Relaxed structures from a DFT study of the reaction Cu(dmap)2* → Cu(CH3N(CH3)CH2C(CH3)O)(dmap)* + H* on Al-terminated θ-CuAl2(001) precovered with 1.6 dmap per nm²

They can include metastable forms and reference structures, such as a clean host or a free molecule. Learned potentials proposed many of the starting structures, and made any amorphous part.

A slab (Al80C15Cu30H36N3O3), relaxed in rev-vdW-DF2 with the first 60 atoms held:
167
Lattice="13.5152 0 0 0 13.5152 0 0 0 27.5" pbc="T T F"
Al 2.275 0.068 6
Al 5.474 0.428 6
Al 13.447 2.275 6
Al 3.131 2.635 6
Al 7.681 2.771 6
Al 10.88 3.131 6
Al 5.338 4.978 6
Al 8.537 5.338 6
Al 13.087 5.474 6
Al 2.771 5.834 6
Al 10.744 7.681 6
Al 0.428 8.041 6
Al 4.978 8.177 6
Al 8.177 8.537 6
Al 2.635 10.384 6
Al 5.834 10.744 6
Al 10.384 10.88 6
Al 0.068 11.24 6
Al 8.041 13.087 6
Al 11.24 13.447 6
Cu 0 0 7.218
Cu 9.461 1.352 7.218
Cu 5.406 2.703 7.218
Cu 1.352 4.055 7.218
Cu 10.812 5.406 7.218
Cu 6.758 6.758 7.218
Cu 2.703 8.109 7.218
Cu 12.164 9.461 7.218
Cu 8.109 10.812 7.218
Cu 4.055 12.164 7.218
Al 3.987 0.924 8.435
Al 7.186 1.284 8.435
Al 11.736 1.419 8.435
Al 1.419 1.779 8.435
Al 9.393 3.627 8.435
Al 12.591 3.987 8.435
Al 3.627 4.122 8.435
Al 6.826 4.482 8.435
Al 1.284 6.33 8.435
Al 4.482 6.69 8.435
Al 9.033 6.826 8.435
Al 12.232 7.186 8.435
Al 6.69 9.033 8.435
Al 9.889 9.393 8.435
Al 0.924 9.529 8.435
Al 4.122 9.889 8.435
Al 12.096 11.736 8.435
Al 1.779 12.096 8.435
Al 6.33 12.232 8.435
Al 9.529 12.591 8.435
Cu 0 0 9.653
Cu 9.461 1.352 9.653
Cu 5.406 2.703 9.653
Cu 1.352 4.055 9.653
Cu 10.812 5.406 9.653
Cu 6.758 6.758 9.653
Cu 2.703 8.109 9.653
Cu 12.164 9.461 9.653
Cu 8.109 10.812 9.653
Cu 4.055 12.164 9.653
Al 2.826 5.801 10.711
Al 10.668 7.71 10.724
Al 2.582 10.416 10.727
Al 2.292 0.118 10.765
Al 5.511 0.43 10.787
Al 13.428 2.27 10.798
Al 7.675 2.779 10.806
Al 10.893 3.112 10.807
Al 5.34 4.97 10.795
Al 8.511 5.301 10.8
Al 0.434 7.998 10.825
Al 4.997 8.162 10.841
Al 8.101 8.556 10.845
Al 5.849 10.704 10.806
Al 10.381 10.901 10.805
Al 0.069 11.251 10.803
Al 8.036 13.086 10.804
Al 11.225 13.428 10.798
Al 3.136 2.674 10.874
Al 13.111 5.474 10.855
Cu 9.452 1.355 12.108
Cu 5.357 2.725 12.138
Cu 1.361 4.01 12.145
Cu 10.846 5.37 12.128
Cu 2.714 8.089 12.115
Cu 12.226 9.456 12.124
Cu 4.103 12.147 12.104
Cu 13.497 13.494 12.103
Cu 6.738 6.782 12.191
Cu 8.078 10.769 12.181
Al 4.214 9.852 12.869
Al 3.928 0.899 13.016
Al 4.379 6.387 12.99
Al 9.104 6.842 12.979
Al 12.242 7.18 12.986
Al 9.947 9.333 13.014
Al 1.04 9.716 12.976
Al 6.4 12.392 13.023
Al 7.196 1.359 13.128
Al 11.705 1.358 13.121
Al 1.438 1.704 13.059
Al 9.316 3.638 13.072
Al 12.56 3.813 13.053
Al 6.817 4.461 13.114
Al 1.456 6.228 13.054
Al 12.027 11.745 13.08
Al 1.839 12.191 13.117
Al 9.544 12.595 13.085
Al 7.118 8.864 13.544
Al 3.528 3.89 13.564
O 5.393 9.416 14.234
O 0.066 6.709 14.254
H 4.776 1.426 15.312
O 3.501 3.695 15.31
H 0.968 8.251 15.312
H 11.906 8.267 15.401
C 0.357 7.351 15.529
H 3.07 10.068 15.567
N 7.499 8.752 15.725
C 5.193 9.619 15.65
H 9.179 10.038 15.741
H 2.409 2.016 15.812
H 7.84 6.663 15.839
H 9.316 7.671 15.784
H 3.456 8.336 15.801
H 7.619 10.883 15.786
H 3.685 12.749 15.836
H 2.094 6.092 15.933
H 5.462 10.668 15.886
H 5.782 7.623 16.145
C 3.755 9.362 16.065
C 3.235 2.647 16.215
C 8.3 7.598 16.193
C 12.555 7.784 16.177
C 8.163 10.006 16.161
H 0.372 10.084 16.188
C 4.497 1.783 16.343
C 6.145 8.649 16.322
C 1.138 6.386 16.397
H 12.167 10.51 16.395
H 12.028 6.878 16.523
H 6.127 13.138 16.509
H 0.548 5.469 16.555
H 5.321 2.444 16.666
H 2.431 0.095 16.778
C 3.438 13.177 16.839
C 13.047 10.043 16.896
H 3.647 9.497 17.153
N 4.409 0.659 17.264
H 8.345 7.593 17.297
N 12.779 8.669 17.312
H 8.219 10.043 17.265
H 1.344 6.849 17.373
H 6.193 8.825 17.413
C 5.716 0.048 17.457
H 1.86 3.767 17.46
C 2.803 3.213 17.562
H 3.414 12.353 17.569
H 6.43 0.798 17.826
H 10.73 9.019 17.847
H 13.309 10.65 17.774
H 3.575 3.903 17.939
H 5.643 12.754 18.201
H 2.67 2.406 18.297
C 11.685 8.628 18.269
H 11.518 7.595 18.606
H 11.939 9.243 19.145
